Relaxed point defects in Mg2SiO4 (Pnma)

Each is one defect in a periodic cell, named by the atoms that it adds and removes. Nearby atoms may have rearranged, and its site needn't be the most stable one. Unless it was free, the lattice is the bulk crystal's, which may come from another functional.

One O vacancy (Mg32O63Si16), relaxed in r2SCAN:
111
Lattice="0 -5.9744 -9.5041 0 0 -19.0082 10.1835 11.9489 9.5041" pbc="T T T"
O 0.526 -4.481 -25.061
Mg 2.817 -1.485 -23.799
O 1.662 -2.79 -22.449
Si 0.96 -1.49 -21.731
Mg 5.074 0.017 -21.341
O 0.547 -4.481 -20.326
O 0.933 -1.494 -20.115
O 3.445 0.204 -20.038
O 5.644 1.494 -20.042
Si 4.155 1.494 -19.201
Mg 2.826 -1.477 -19.054
Mg 0.003 -2.987 -19.004
O 6.762 3.196 -17.936
O 1.664 -2.788 -17.69
O 1.653 -0.188 -17.683
Si 0.955 -1.495 -16.978
Mg 2.205 1.494 -16.655
Mg 5.122 3.019 -16.63
Mg 7.915 4.483 -16.583
O 0.547 -4.481 -15.573
O 8.513 6.168 -15.559
O 6.024 4.49 -15.51
O 0.932 -1.493 -15.362
O 3.436 0.2 -15.372
O 5.636 1.494 -15.36
O 3.436 2.787 -15.372
Si 4.137 1.494 -14.643
Mg 2.817 -1.502 -14.295
Mg 0.007 -2.992 -14.246
Mg 10.171 5.97 -14.244
Si 6.042 4.49 -13.892
O 6.742 3.178 -13.198
O 4.54 4.484 -13.197
O 6.752 5.779 -13.178
O 9.246 7.468 -13.135
O 4.158 1.494 -13.028
O 1.665 -2.796 -12.931
O 1.662 -0.197 -12.945
Si 0.96 -1.497 -12.227
Mg 5.086 -0.001 -11.884
Mg 2.269 1.494 -11.924
Mg 5.086 2.988 -11.884
Mg 7.909 4.484 -11.832
Si 9.227 7.468 -11.519
O 0.542 -4.481 -10.814
O 6.027 4.471 -10.764
O 8.527 6.168 -10.809
O 8.527 8.769 -10.809
O 0.933 -1.493 -10.611
O 3.43 0.195 -10.571
O 5.633 1.494 -10.567
O 3.43 2.792 -10.571
Si 4.134 1.494 -9.86
Mg 2.826 -1.51 -9.55
Mg 0.003 0 -9.5
Mg 7.356 7.468 -9.463
Si 6.051 4.471 -9.15
O 6.751 3.173 -8.437
O 4.552 4.476 -8.44
O 6.762 5.765 -8.432
O 9.253 7.468 -8.387
O 1.653 -2.799 -8.179
O 1.664 -0.199 -8.186
O 4.16 1.494 -8.243
O 9.639 10.455 -8.177
Si 0.955 -1.492 -7.474
Mg 2.275 1.494 -7.167
Mg 5.093 0.009 -7.123
Mg 5.093 2.979 -7.123
Mg 7.915 4.478 -7.079
Mg 5.122 5.943 -7.126
Si 9.23 7.468 -6.771
O 8.524 6.17 -6.06
O 8.524 8.766 -6.06
O 6.024 4.471 -6.006
O 0.932 -1.495 -5.858
O 3.43 0.196 -5.812
O 5.634 1.494 -5.798
O 3.43 2.791 -5.812
Si 4.132 1.494 -5.093
Mg 0.007 0.005 -4.742
Mg 7.367 7.468 -4.71
Si 6.042 4.472 -4.388
O 6.752 3.183 -3.674
O 4.54 4.478 -3.693
O 6.742 5.783 -3.694
O 9.249 7.468 -3.635
O 4.159 1.494 -3.481
O 1.665 -0.191 -3.427
O 9.64 10.452 -3.423
Mg 2.308 1.494 -2.355
Mg 5.074 2.97 -2.332
Mg 7.909 4.478 -2.328
Si 9.229 7.468 -2.019
O 6.027 4.49 -1.26
O 8.521 6.17 -1.31
O 8.521 8.766 -1.31
O 3.445 2.783 -1.03
Mg 10.18 5.974 0.004
Mg 7.362 7.468 0.038
Mg 10.18 8.962 0.004
Si 6.051 4.49 0.354
O 4.552 4.485 1.064
O 6.751 5.789 1.067
O 9.249 7.468 1.124
O 9.639 10.456 1.327
Si 9.211 7.468 2.739
O 8.513 8.768 3.449
Mg 7.353 7.468 4.814
Mg 10.171 8.966 4.764
O 9.64 10.458 6.081
